Relaxed surfaces of Hf2Te (C2/m)

Miller indices refer to the conventional cell with roughly a = 24.5 Å, b = 3.8 Å, c = 24.1 Å, beta = 121.2°. A slab's termination, or an adsorbate's site, needn't be the most stable one. Unless it was free, the lattice is the bulk crystal's, which may come from another functional.

A (20-1) slab (24 Hf and 12 Te atoms), relaxed in r2SCAN:
36
Lattice="3.7904 0 0 -1.8952 20.5741 0 0 0 27.1924" pbc="T T F"
Te 0 3.335 7.359
Hf 1.895 1.395 8.36
Te 0 6.872 8.665
Hf 1.895 4.661 9.331
Te 1.895 20.048 9.329
Te 0 10.472 9.783
Hf 0 2.468 10.368
Hf 1.895 8.268 10.475
Te 0 14.086 10.878
Hf 1.895 0.206 11.53
Hf 0 5.929 11.589
Hf 1.895 11.903 11.59
Te 0 17.716 11.872
Hf 1.895 3.736 12.329
Hf 0 9.564 12.698
Hf 1.895 15.549 12.683
Hf 1.895 7.361 13.379
Hf 0 1.519 13.493
Hf 1.895 19.055 13.699
Hf 0 13.213 13.813
Hf 0 5.025 14.51
Hf 1.895 11.01 14.494
Hf 0 16.838 14.863
Te 1.895 2.858 15.321
Hf 0 8.671 15.602
Hf 1.895 14.646 15.603
Hf 0 20.368 15.662
Te 1.895 6.488 16.314
Hf 0 12.306 16.717
Hf 1.895 18.106 16.824
Te 1.895 10.102 17.409
Te 0 0.526 17.863
Hf 0 15.913 17.862
Te 1.895 13.702 18.527
Hf 0 19.179 18.832
Te 1.895 17.239 19.833

A (100) slab (24 Hf and 12 Te atoms), relaxed in r2SCAN:
36
Lattice="3.7904 0 0 0 24.0665 0 0 0 25.414" pbc="T T F"
Te 0 14.352 7.481
Te 0 10.689 8.415
Hf 1.895 16.398 8.485
Hf 1.895 12.837 9.219
Te 0 7.038 9.333
Hf 0 18.524 9.438
Te 0 3.393 10.237
Hf 1.895 9.187 10.161
Hf 0 15.138 10.506
Te 1.895 20.444 10.54
Hf 1.895 5.529 11.071
Te 0 23.76 11.104
Hf 0 11.449 11.379
Hf 1.895 17.252 11.362
Hf 1.895 1.838 11.937
Hf 1.895 13.609 12.193
Hf 0 7.778 12.305
Hf 0 19.553 12.6
Hf 1.895 22.221 12.814
Hf 1.895 9.929 13.109
Hf 0 4.098 13.221
Hf 0 15.869 13.477
Hf 1.895 6.258 14.035
Hf 0 0.455 14.052
Hf 0 12.178 14.343
Te 1.895 18.013 14.31
Hf 1.895 2.569 14.908
Te 0 21.329 14.874
Te 1.895 14.314 15.177
Hf 0 8.52 15.253
Hf 1.895 23.249 15.976
Te 1.895 10.669 16.081
Hf 0 4.87 16.195
Hf 0 1.309 16.929
Te 1.895 7.018 16.999
Te 1.895 3.355 17.932

A (31-5) slab (96 Hf and 48 Te atoms), relaxed in r2SCAN with the first 56 atoms held:
144
Lattice="13.5101 0 0 -5.7944 23.7848 0 0 0 26.7799" pbc="T T F"
Hf 8.82 6.546 11.16
Hf 2.774 21.668 11.22
Hf -0.071 23.185 11.229
Te 6.361 8.186 11.305
Te 3.228 1.032 11.36
Te 7.873 21.366 11.715
Hf 0.905 6.47 11.789
Hf 11.541 7.909 11.829
Hf 5.408 23.057 11.827
Hf 8.367 0.76 11.858
Hf 9.082 9.593 11.948
Hf 5.908 2.445 11.977
Hf 3.034 3.883 12.017
Hf 6.247 11.081 11.979
Te 3.781 12.772 12.091
Te 0.711 9.322 12.446
Te 11.088 2.167 12.501
Hf 8.629 3.807 12.646
Hf -1.784 10.954 12.576
Hf 8.88 12.47 12.586
Hf 6.444 14.176 12.704
Hf 3.62 15.677 12.734
Hf 6.14 5.483 12.755
Te 1.157 17.368 12.848
Te 3.431 6.523 13.113
Te -1.984 13.89 13.181
Hf 9.078 15.583 13.301
Hf 6.251 17.08 13.332
Hf 3.808 18.784 13.448
Hf 0.981 20.281 13.479
Te -1.466 21.974 13.599
Te -1.087 5.556 13.667
Te 8.903 18.496 13.932
Hf 9.713 6.596 14.025
Hf 6.44 20.187 14.046
Hf 7.225 8.272 14.134
Hf 3.615 21.687 14.076
Hf 4.128 1.125 14.204
Hf 1.179 23.394 14.194
Te 1.633 2.757 14.334
Te 4.766 9.912 14.279
Te 6.278 23.092 14.689
Hf 9.607 0.998 14.801
Hf 6.772 2.486 14.832
Hf -0.69 8.196 14.763
Hf 9.946 9.634 14.803
Hf 7.487 11.319 14.922
Hf 4.312 4.17 14.951
Hf 1.439 5.609 14.991
Hf 4.651 12.807 14.953
Te 2.186 14.498 15.065
Te -0.884 11.047 15.42
Te 9.493 3.893 15.475
Hf 7.034 5.533 15.62
Hf 10.131 12.679 15.55
Hf 7.285 14.196 15.56
Te 2.368 2.596 7.398
Te 9.735 13.599 7.419
Te 1.929 18.671 7.39
Hf 6.888 15.171 7.715
Hf 4.264 16.782 7.738
Hf 6.8 18.084 8.144
Te -0.619 23.252 8.114
Te 8.064 6.513 8.152
Hf -0.463 3.278 8.348
Hf 10.469 4.72 8.297
Hf 9.391 16.329 8.316
Hf 4.424 19.881 8.311
Te -4.151 19.447 8.397
Hf 1.605 21.407 8.423
Hf -0.529 6.179 8.911
Te 5.573 11.225 8.925
Hf 4.191 22.79 8.874
Hf 7.621 0.842 8.989
Hf 10.625 7.878 9.012
Hf 7.032 21.163 8.973
Te 12.634 0.322 9.075
Hf 4.632 2.089 9.136
Hf 2.212 4.815 9.105
Hf 7.861 9.353 9.138
Te 2.063 7.678 9.162
Hf 10.404 10.788 9.528
Hf 8.058 12.584 9.614
Hf 10.295 2.075 9.671
Hf 7.702 3.779 9.83
Hf -0.316 9.261 9.754
Hf 5.166 14.005 9.798
Te -0.532 12.175 9.931
Te 2.713 15.624 9.884
Te 4.984 4.803 10.05
Hf -2.902 13.903 10.375
Hf 7.762 15.402 10.502
Hf 5.369 17.092 10.544
Hf 2.541 18.54 10.472
Te 0.095 20.256 10.622
Te -2.979 16.762 10.938
Te 0.433 3.687 10.955
Hf 11.288 4.855 11.112
Hf 8.085 18.47 11.063
Hf 5.202 19.948 11.151
Hf 4.857 15.916 15.629
Hf 4.565 7.224 15.668
Hf 1.975 17.394 15.717
Te 1.91 8.392 15.825
Te -0.472 19.102 15.841
Te -3.546 15.608 16.158
Hf 4.69 18.772 16.236
Hf 7.519 17.324 16.308
Hf 2.297 20.462 16.278
Hf -0.548 21.961 16.405
Te 10.87 7.276 16.73
Te -2.919 23.689 16.849
Hf 8.152 8.3 16.949
Te 7.346 20.24 16.896
Hf 2.66 2.818 17.026
Hf 4.894 21.859 16.982
Hf 5.559 10.004 17.109
Hf 2.001 23.28 17.166
Hf 5.449 1.292 17.252
Hf 7.993 2.726 17.642
Te 0.281 4.401 17.618
Hf -2.288 9.99 17.644
Hf 0.132 7.264 17.675
Te 3.22 11.757 17.705
Hf 5.228 4.201 17.768
Hf 8.233 11.237 17.791
Hf 3.028 14.701 17.807
Te 10.281 0.855 17.855
Hf 2.873 5.9 17.868
Hf 5.868 13.074 17.906
Hf 2.807 8.801 18.432
Hf 8.454 14.457 18.356
Te 0.701 16.417 18.383
Hf 5.385 7.359 18.483
Hf 5.635 15.983 18.469
Hf 0.669 19.534 18.464
Te 7.79 5.566 18.628
Hf 3.26 17.78 18.635
Te -2.831 12.612 18.666
Hf 5.795 19.082 19.042
Hf 3.171 20.693 19.065
Te -0.024 9.484 19.381
Te 8.13 17.192 19.39
Te 0.324 22.264 19.361

A (113) slab (96 Hf and 48 Te atoms), relaxed in r2SCAN with the first 54 atoms held:
144
Lattice="12.4011 0 0 1.7973 24.4144 0 0 0 27.8541" pbc="T T F"
Hf 12.071 18.294 11.718
Te 5.988 2.293 11.756
Hf 11.439 4.351 11.796
Hf 11.132 15.512 12.044
Te 10.406 1.58 12.112
Te 9.59 23.203 12.124
Hf 6.838 23.953 12.098
Te 4.249 10.561 12.169
Hf 9.758 12.628 12.225
Hf 3.282 7.753 12.473
Te 8.791 9.819 12.528
Te 2.634 18.8 12.586
Hf 7.999 20.842 12.599
Te 5.247 21.592 12.574
Hf 1.908 4.868 12.653
Hf 1.601 16.029 12.901
Te 7.052 18.087 12.941
Hf 0.969 2.087 12.979
Hf 12.628 13.161 13.093
Hf 13.723 23.701 13.201
Hf 11.679 10.357 13.402
Te 4.79 5.411 13.529
Hf 10.315 7.475 13.586
Hf 11.383 21.414 13.586
Hf 3.849 2.573 13.819
Hf 9.971 18.613 13.813
Te 9.333 4.679 13.895
Te 3.128 13.684 13.959
Hf 8.611 15.791 14.036
Hf 4.287 24.164 14.041
Hf 2.145 10.888 14.268
Te 7.671 12.952 14.325
Hf 2.875 21.364 14.268
Hf 0.781 8.006 14.452
Hf 12.936 19.077 14.653
Hf 12.234 5.202 14.761
Te 5.409 0.276 14.913
Hf 11.492 16.276 14.875
Hf 10.86 2.334 14.953
Hf 10.553 13.495 15.201
Te 3.67 8.544 15.326
Te 9.011 21.186 15.28
Hf 6.259 21.936 15.255
Te 11.624 23.977 15.268
Hf 9.179 10.611 15.381
Hf 2.703 5.736 15.629
Te 8.212 7.802 15.685
Te 2.055 16.783 15.742
Te 4.668 19.575 15.73
Hf 1.328 2.851 15.81
Hf 7.42 18.825 15.756
Hf 0.39 0.07 16.136
Hf 13.422 14.012 16.058
Te 6.473 16.07 16.098
Te 1.742 17.96 6.868
Te 9.206 16.757 7.861
Hf 1.286 13.136 8.018
Hf 9.926 19.643 8.001
Hf 11.144 22.299 8.042
Hf 2.746 15.572 8.057
Hf 2.181 0.83 8.247
Te 3.831 3.265 8.173
Te 4.177 12.96 8.211
Te 8.105 0.501 8.338
Hf 12.92 9.459 8.571
Hf 12.805 20.019 8.552
Hf 14.059 23.142 8.56
Te 11.286 3.675 8.742
Hf 11.958 17.247 8.719
Hf 12.026 6.58 8.832
Hf 5.544 1.266 9.242
Hf 2.987 10.569 9.24
Te 9.753 11.674 9.161
Hf 10.472 14.478 9.231
Te 3.204 20.781 9.277
Te 5.785 23.345 9.284
Hf 2.395 7.238 9.504
Hf 8.568 22.654 9.554
Hf 1.527 4.257 9.771
Te 7.615 19.961 9.77
Hf 2.209 18.002 9.868
Hf 0.098 1.329 10.07
Te 5.205 7.312 10.093
Hf 13.201 15.045 10.145
Hf 12.491 12.054 10.277
Hf 10.808 9.342 10.526
Hf 11.984 23.443 10.585
Hf 4.372 4.638 10.729
Hf 10.574 20.605 10.7
Te 9.845 6.622 10.756
Te 3.792 15.764 10.768
Hf 9.19 17.733 10.84
Hf 3.054 1.744 10.899
Hf 2.823 12.979 11.022
Te 8.246 14.925 11.139
Hf 3.444 23.343 11.096
Hf 1.301 9.794 11.441
Hf 13.563 21.076 11.485
Hf 12.779 7.119 11.702
Hf 12.082 11.244 16.152
Hf 11.159 8.569 16.413
Hf 13.096 21.701 16.369
Te 4.215 3.438 16.715
Hf 9.638 5.384 16.832
Hf 10.814 19.435 16.758
Hf 3.27 0.631 17.014
Hf 9.407 16.619 16.955
Te 8.668 2.599 17.087
Te 2.616 11.742 17.098
Hf 8.089 13.725 17.125
Hf 3.684 22.173 17.154
Hf 1.653 9.021 17.329
Hf 2.274 19.335 17.269
Hf 12.371 6.31 17.577
Hf 11.661 3.318 17.709
Te 7.255 11.052 17.761
Hf 12.363 17.034 17.784
Hf 10.252 0.361 17.987
Hf 10.933 14.106 18.083
Te 6.643 22.817 18.084
Hf 5.69 20.124 18.3
Hf 10.065 11.125 18.35
Hf 1.988 3.885 18.623
Hf 9.474 7.795 18.614
Hf 6.917 17.097 18.612
Te 8.473 19.433 18.57
Te 11.054 21.996 18.578
Te 2.707 6.69 18.693
Hf 12.836 11.784 19.022
Hf 0.503 1.116 19.135
Te 1.174 14.689 19.112
Hf 11.941 8.904 19.283
Hf 12.6 19.636 19.294
Hf 13.854 22.758 19.302
Te 4.355 17.863 19.516
Te 8.283 5.403 19.643
Hf 10.28 17.533 19.607
Te 8.63 15.099 19.681
Hf 9.715 2.792 19.797
Hf 11.175 5.227 19.836
Hf 3.114 20.478 19.812
Hf 4.332 23.134 19.853
Te 3.254 1.606 19.993
Te 10.718 0.403 20.986

A (31-4) slab (96 Hf and 48 Te atoms), relaxed in r2SCAN with the first 53 atoms held:
144
Lattice="13.5101 0 0 -4.1992 22.2588 0 0 0 27.6244" pbc="T T F"
Hf 12.904 2.436 11.444
Te 1.206 9.777 11.582
Te 4.347 13.268 11.717
Hf 5.763 20.513 11.695
Hf 10.415 4.082 11.776
Hf -1.241 11.439 11.927
Hf 3.304 22.167 12.038
Te 7.956 5.688 12.138
Hf 9.442 12.918 12.158
Hf 4.629 1.328 12.269
Hf 2.5 3.923 12.389
Hf 6.999 14.591 12.501
Te 8.484 21.822 12.52
Hf -0.373 5.343 12.621
Hf 4.171 16.071 12.731
Hf 10.224 1.169 12.883
Te -1.417 14.242 12.942
Hf 10.678 6.997 12.964
Te 1.724 17.733 13.076
Hf 7.736 2.815 13.214
Hf 7.842 8.467 13.193
Hf 9.63 15.902 13.28
Te 2.306 6.661 13.421
Te 5.377 10.127 13.53
Hf 6.806 17.385 13.51
Te 5.026 3.798 13.708
Hf -0.189 8.261 13.768
Hf 4.369 19.06 13.856
Hf 10.476 9.762 13.98
Te 0.508 2.765 14.128
Hf 1.524 20.562 14.068
Hf 8.039 11.437 14.326
Te 9.469 18.695 14.306
Te -0.971 22.162 14.415
Hf 11.309 3.748 14.622
Hf 5.215 12.921 14.556
Hf 7.003 20.356 14.643
Te -0.389 11.089 14.76
Te 2.752 14.581 14.895
Hf 4.168 21.826 14.873
Hf 8.82 5.395 14.953
Hf 10.674 12.752 15.105
Hf 5.908 1.221 15.216
Te 6.361 7.001 15.316
Hf 7.846 14.231 15.336
Hf 3.034 2.641 15.447
Hf 0.905 5.236 15.567
Te 11.088 0.876 15.698
Hf 5.403 15.904 15.679
Hf 11.541 6.656 15.799
Hf 2.576 17.384 15.909
Hf 8.629 2.482 16.061
Te 10.498 15.555 16.12
Te 10.385 14.609 7.224
Te 4.023 0.59 7.457
Hf 7.463 16.228 7.669
Te 1.959 8.252 7.763
Te 2.606 19.71 7.773
Hf 4.91 17.859 7.932
Hf 10.899 9.333 8.04
Hf -0.797 7.322 8.189
Te 6.039 12.305 8.327
Hf 1.207 1.088 8.504
Hf 8.334 10.548 8.506
Hf 10.008 17.196 8.457
Hf 7.462 19.06 8.52
Hf 12.143 2.547 8.595
Te 9.692 4.349 8.806
Te -3.45 20.348 8.849
Hf 0.159 10.084 8.894
Hf 10.895 11.959 8.936
Hf 5.027 20.909 8.864
Hf 2.067 22.166 9.15
Hf 8.539 13.574 9.289
Hf 3.892 2.561 9.446
Hf 1.167 3.913 9.366
Te 0.059 12.984 9.582
Hf 5.698 14.881 9.622
Hf 7.724 22.05 9.68
Hf 9.584 7.216 9.803
Te 3.255 16.447 9.893
Hf 12.304 5.295 9.993
Te 3.722 5.358 10.024
Hf 9.337 1.502 10.069
Hf -2.34 14.726 10.204
Te 6.989 8.744 10.33
Te 6.609 2.465 10.439
Hf 1.315 7.025 10.421
Hf 8.324 16.171 10.51
Hf 5.932 17.81 10.743
Hf -1.436 8.389 10.846
Hf 3.114 19.24 10.851
Te 2.048 1.291 11.145
Hf 9.645 10.13 11.144
Te -2.387 17.457 11.14
Te 0.627 20.835 11.194
Hf 6.782 11.607 11.351
Hf 8.654 19.082 11.431
Hf 9.045 8.264 16.051
Hf 6.173 4.179 16.337
Te 0.075 19.138 16.273
Hf 6.138 9.727 16.407
Hf 8.076 17.182 16.497
Te 3.512 5.296 16.638
Te 0.752 7.997 16.617
Te 3.715 11.344 16.711
Hf 5.208 18.691 16.673
Hf -1.725 9.598 16.961
Hf 9.169 11.021 17.027
Hf 2.804 20.459 16.996
Hf -0.025 21.939 17.181
Hf 6.539 12.583 17.288
Te 12.426 4.106 17.413
Te 7.922 19.997 17.48
Hf 3.697 14.082 17.603
Hf 9.706 5.147 17.755
Hf 5.455 21.604 17.82
Te 1.827 1.171 17.898
Te -1.78 12.505 17.876
Hf 6.793 1.014 18.065
Hf 7.15 6.882 18.173
Hf 9.119 13.833 18.235
Te 1.29 15.754 18.213
Hf 1.689 3.997 18.329
Hf 4.42 2.668 18.371
Hf 6.283 15.261 18.608
Hf -0.674 6.663 18.662
Hf 1.385 18.566 18.75
Hf 9.856 8.16 18.884
Hf 3.949 16.985 18.901
Te 9.347 2.141 19.05
Hf 7.379 10.105 19.112
Hf 6.976 4.043 19.152
Hf 4.418 5.526 19.249
Te 4.918 8.59 19.156
Hf 4.771 11.835 19.364
Hf 6.45 18.397 19.399
Te 8.772 16.516 19.456
Hf 3.87 19.84 19.611
Hf 10.238 10.972 19.741
Te 1.223 21.286 19.784
Te -1.14 9.076 20.086
Te 1.614 5.978 20.307
Te 4.287 14.427 20.541

A (11-4) slab (96 Hf and 48 Te atoms), relaxed in r2SCAN with the first 56 atoms held:
144
Lattice="12.4011 0 0 -2.2576 24.3761 0 0 0 29.0193" pbc="T T F"
Hf 6.235 2.757 12.035
Hf 8.543 14.244 11.974
Hf -0.194 18.303 12.338
Hf 7.015 5.757 12.544
Hf 9.98 6.714 12.479
Te 1.712 7.901 12.482
Hf 9.337 17.291 12.455
Te 6.437 16.285 12.563
Te 4.096 4.744 12.652
Te 0.194 21.224 12.825
Hf 9.707 20.204 12.944
Hf 7.848 8.743 13.071
Hf 6.84 19.196 13.06
Hf 4.464 7.607 13.173
Hf 2.724 10.476 13.302
Hf -0.66 9.34 13.404
Hf -1.91 23.264 13.416
Hf 7.624 22.255 13.531
Te 4.736 21.236 13.65
Te 3.092 13.339 13.823
Te 0.751 1.798 13.912
Hf 0.172 12.327 13.931
Hf 10.251 0.792 14.02
Te 5.475 10.183 13.993
Hf 9.609 11.369 13.997
Hf 5.124 24.156 14.137
Hf 0.953 15.326 14.44
Hf 11.046 3.839 14.501
Hf 10.474 14.36 14.526
Hf 8.176 2.844 14.608
Te 7.509 13.36 14.619
Te 5.294 1.821 14.73
Te 1.314 18.272 14.907
Te 11.5 6.733 15.018
Hf -1.568 17.249 15.029
Hf 8.536 5.732 15.11
Hf 7.964 16.254 15.135
Hf 5.656 4.766 15.196
Hf -0.773 20.313 15.499
Hf 9.401 8.723 15.64
Te 1.133 9.91 15.643
Hf 8.758 19.301 15.617
Hf 6.436 7.766 15.705
Te 5.857 18.294 15.725
Te 3.517 6.754 15.814
Te -0.385 23.233 15.987
Hf 9.127 22.214 16.105
Hf 7.269 10.752 16.232
Hf 6.26 21.205 16.221
Hf 3.885 9.616 16.334
Hf 2.144 12.486 16.464
Hf 12.17 0.897 16.577
Hf 11.161 11.35 16.566
Hf 7.045 24.264 16.693
Te 4.157 23.245 16.811
Te 2.512 15.348 16.984
Te 3.834 9.529 7.239
Hf 10.838 7.445 7.823
Hf 1.222 8.559 7.897
Te 8.678 9.451 8.104
Hf -0.88 10.486 8.199
Hf 2.02 11.449 8.304
Te 2.217 14.365 8.283
Hf -0.497 13.283 8.755
Te 2.4 6.061 8.946
Hf 9.125 12.275 8.981
Te 5.184 2.934 9.101
Te 7.155 14.434 9.11
Hf 0.358 16.322 9.349
Hf 10.461 5.066 9.443
Hf 9.952 15.348 9.352
Te 0.58 19.235 9.402
Hf 7.613 4.145 9.688
Hf 10.231 18.209 9.793
Hf 8.402 7.029 9.975
Hf 7.454 17.19 10.028
Hf 3.228 8.587 10.117
Hf 4.973 5.598 10.164
Te 5.453 19.339 10.215
Hf -0.074 7.312 10.299
Hf 8.258 20.263 10.373
Hf -1.339 21.224 10.382
Te -1.119 24.14 10.461
Te 3.663 11.425 10.701
Te 5.969 8.23 10.775
Hf 10.139 9.36 10.816
Hf 0.72 10.346 10.795
Hf 8.53 23.132 10.868
Hf 5.756 22.119 11.097
Hf 1.534 13.368 11.254
Hf 8.789 0.853 11.382
Hf 11.616 1.75 11.416
Hf 11.025 12.375 11.403
Te 3.749 24.218 11.423
Te 8.055 11.363 11.493
Te -0.246 4.659 11.81
Te 1.931 16.286 11.774
Hf -0.978 15.257 11.919
Hf 9.22 3.675 12.036
Te 0.192 3.812 17.049
Te 4.929 12.249 17.018
Hf 9.661 2.798 17.132
Hf -0.413 14.3 17.109
Hf 9.004 13.363 17.182
Hf 6.785 1.758 17.324
Hf 0.293 17.333 17.506
Hf 7.6 4.849 17.726
Hf 10.498 5.848 17.696
Hf 9.906 16.35 17.759
Te 4.69 3.797 17.87
Te 10.971 8.721 18.136
Hf 7.987 7.724 18.23
Te 7.108 15.416 18.196
Hf 7.396 18.342 18.186
Hf 10.201 19.258 18.187
Hf 5.045 6.712 18.38
Te 0.594 20.157 18.355
Hf -1.389 22.34 18.541
Hf 5.859 9.695 18.691
Hf 8.861 10.744 18.772
Te 0.592 11.707 18.847
Hf 8.229 21.349 18.774
Te 2.887 8.693 18.946
Te 5.481 20.324 19.169
Hf 3.411 11.518 19.301
Hf 6.573 12.559 19.294
Hf 1.554 14.296 19.333
Hf 5.706 23.243 19.253
Hf 8.515 24.21 19.257
Te 1.164 0.774 19.405
Hf 10.629 13.087 19.536
Hf 11.563 2.939 19.596
Hf 8.797 1.898 19.82
Te 6.063 0.857 20.258
Hf 6.276 3.776 20.291
Hf 9.065 4.783 20.28
Te 11.837 5.711 20.539
Hf 9.856 7.956 20.665
Te 4.054 13.869 20.691
Hf 7.104 6.87 20.92
Hf 4.758 8.588 21.143
Hf 7.477 9.776 21.185
Te 4.405 5.719 21.362
Te 10.244 10.76 21.527

A (310) slab (96 Hf and 48 Te atoms), relaxed in r2SCAN with the first 54 atoms held:
144
Lattice="13.5101 0 0 2.1815 21.2335 0 0 0 28.6362" pbc="T T F"
Hf 4.597 4.503 11.986
Te 3.934 14.241 12
Hf 11.596 8.616 12.075
Hf 11.28 18.38 12.262
Te 5.88 20.269 12.315
Hf 3.544 8.151 12.414
Te 2.95 17.815 12.441
Te 11.147 2.567 12.471
Hf 10.552 12.231 12.499
Te 8.216 0.114 12.598
Hf 2.817 2.002 12.651
Hf 2.501 11.767 12.838
Te 10.162 6.141 12.913
Hf 9.5 15.879 12.927
Hf 1.751 5.579 13.054
Te 9.133 9.742 13.34
Hf 14.979 15.37 13.264
Hf 8.406 19.379 13.297
Hf 3.17 20.76 13.3
Hf 14.227 9.198 13.484
Hf 14.001 18.884 13.694
Te 8.105 13.356 13.771
Hf 0.358 3.121 13.916
Hf 13.187 12.817 13.91
Te 5.496 2.579 14.081
Te 7.005 16.953 14.163
Hf 12.825 6.714 14.334
Hf 12.143 16.41 14.328
Te 4.397 6.175 14.473
Hf 12.01 0.647 14.55
Hf 11.784 10.333 14.76
Hf 4.095 0.152 14.947
Te 3.368 9.789 14.904
Hf 11.512 20.005 14.944
Hf 11.032 4.161 14.98
Hf 10.75 13.952 15.19
Hf 3.001 3.652 15.317
Te 2.339 13.39 15.331
Hf 10 7.764 15.406
Hf 9.684 17.529 15.593
Te 4.285 19.418 15.646
Hf 1.949 7.3 15.745
Te 9.552 1.716 15.803
Hf 8.957 11.38 15.83
Te 14.864 16.964 15.773
Te 8.803 20.496 15.929
Hf 1.222 1.151 15.982
Te 8.567 5.29 16.244
Hf 14.416 10.916 16.169
Hf 7.905 15.028 16.258
Hf 13.666 4.728 16.386
Hf 13.384 14.519 16.596
Hf 6.811 18.528 16.629
Hf 15.085 19.909 16.631
Te 4.137 10.76 6.958
Te 10.574 18.529 7.552
Te 2.827 14.497 7.842
Hf 2.322 8.452 7.878
Hf 1.587 2.399 7.98
Hf 1.451 11.813 8.164
Te 3.64 19.168 8.331
Hf 13.147 0.355 8.516
Hf 0.766 5.879 8.473
Hf 13.71 15.661 8.592
Te 5.201 0.103 8.769
Te 9.815 0.779 8.873
Hf 13.217 9.434 8.88
Hf 6.134 5.025 9.035
Te 12.649 3.377 9.067
Hf 12.937 19.136 9.114
Hf 7.175 2.133 9.227
Hf 4.776 9.039 9.185
Hf 12.25 13.101 9.273
Hf 4.163 2.944 9.386
Te 11.725 6.975 9.531
Hf 3.898 12.286 9.51
Hf 3.435 6.252 9.665
Hf 11.075 16.664 9.683
Hf 2.717 16.636 9.802
Hf 2.429 0.352 9.946
Hf 9.915 20.236 9.931
Te 10.727 10.614 9.967
Hf 2.213 10.004 10.343
Te 9.688 14.197 10.411
Hf 14.833 13.699 10.539
Hf 15.474 19.752 10.585
Hf 1.739 3.992 10.651
Te 8.573 17.828 10.833
Hf 0.873 7.498 11.003
Te 5.994 7.103 11.083
Hf 13.685 17.154 11.089
Hf 13.574 1.515 11.239
Te 7.543 3.801 11.388
Hf 13.34 11.232 11.44
Hf 5.688 1.145 11.548
Hf 12.56 5.01 11.627
Te 5.005 10.638 11.605
Hf 13.017 20.918 11.602
Hf 12.359 14.72 11.858
Hf 12.614 8.426 16.811
Te 7.546 8.848 16.984
Hf 12.437 18.017 17.007
Te 6.492 12.488 17.097
Hf 11.635 11.911 17.225
Te 5.238 15.891 17.24
Te 3.879 1.768 17.42
Hf 12.171 2.367 17.371
Hf 11.323 5.92 17.509
Hf 10.675 15.585 17.614
Te 2.815 5.33 17.798
Hf 12.535 21.109 17.778
Hf 9.411 3.361 18.237
Hf 10.184 9.484 18.183
Te 1.777 8.963 18.265
Hf 9.281 13.153 18.322
Hf 10.105 19.216 18.331
Hf 4.774 20.544 18.275
Te 14.259 12.528 18.707
Hf 1.384 2.902 18.771
Hf 8.825 6.645 18.815
Hf 8.25 16.735 18.816
Hf 13.861 6.54 19.019
Hf 13.292 0.25 19.098
Te 13.34 16.161 19.189
Hf 7.592 10.969 19.274
Hf 5.402 17.623 19.334
Te 2.729 18.648 19.298
Te 8.054 1.041 19.357
Hf 12.753 10.061 19.426
Hf 6.642 14.288 19.395
Te 7.371 19.588 19.464
Hf 13.315 19.138 19.575
Hf 11.854 4.242 19.846
Hf 11.778 13.718 19.805
Hf 10.822 1.445 20.111
Hf 11.217 7.461 20.075
Hf 10.789 17.045 20.281
Hf 10.08 11.369 20.514
Te 2.062 0.909 20.711
Hf 9.135 14.609 20.828
Te 8.644 8.758 20.91
Te 9.267 4.703 20.962
Te 0.841 4.669 21.137
Te 7.144 12.548 21.704

A (40-1) slab (48 Hf and 24 Te atoms), relaxed in r2SCAN:
72
Lattice="3.7904 0 0 -1.8952 43.0672 0 0 0 28.5345" pbc="T T F"
Te 0 1.38 7.33
Te 0 5.138 7.563
Te 0 8.897 7.597
Te 0 12.666 7.611
Te 0 16.45 7.612
Hf 1.895 3.216 8.839
Hf 0 42.882 8.85
Hf 1.895 6.995 8.897
Hf 1.895 10.777 8.929
Hf 1.895 14.551 8.919
Hf 1.895 18.188 9.088
Te 1.895 41.327 10.337
Hf 0 1.42 10.464
Hf 0 20.019 10.535
Hf 0 5.076 10.637
Hf 0 8.875 10.658
Hf 0 12.67 10.67
Hf 0 16.468 10.736
Hf 1.895 6.962 11.941
Hf 1.895 3.199 11.978
Hf 1.895 10.769 11.967
Hf 1.895 14.565 11.991
Hf 1.895 18.312 12.083
Te 1.895 21.624 12.062
Hf 0 42.669 12.233
Te 0 24.73 13.414
Te 0 39.838 13.437
Te 0 28.549 13.48
Te 0 32.322 13.512
Te 0 36.091 13.529
Hf 0 1.422 13.734
Hf 0 5.062 13.693
Hf 0 8.859 13.697
Hf 0 12.648 13.717
Hf 0 16.45 13.795
Hf 0 20.258 13.843
Hf 1.895 22.809 14.691
Hf 1.895 26.617 14.74
Hf 1.895 30.419 14.817
Hf 1.895 34.208 14.838
Hf 1.895 38.005 14.841
Hf 1.895 41.645 14.801
Te 1.895 6.976 15.005
Te 1.895 10.745 15.023
Te 1.895 3.229 15.098
Te 1.895 14.518 15.055
Te 1.895 18.338 15.121
Hf 1.895 0.398 16.302
Te 0 21.443 16.472
Hf 0 24.756 16.452
Hf 0 28.502 16.543
Hf 0 32.298 16.568
Hf 0 36.105 16.593
Hf 0 39.868 16.557
Hf 1.895 26.599 17.799
Hf 1.895 30.397 17.864
Hf 1.895 34.192 17.877
Hf 1.895 37.991 17.898
Hf 1.895 23.048 17.999
Hf 1.895 41.647 18.07
Te 0 1.74 18.197
Hf 0 24.879 19.447
Hf 0 28.516 19.615
Hf 0 32.291 19.606
Hf 0 36.072 19.638
Hf 1.895 0.185 19.685
Hf 0 39.851 19.695
Te 1.895 26.618 20.922
Te 1.895 30.401 20.924
Te 1.895 34.17 20.937
Te 1.895 37.929 20.971
Te 1.895 41.687 21.204
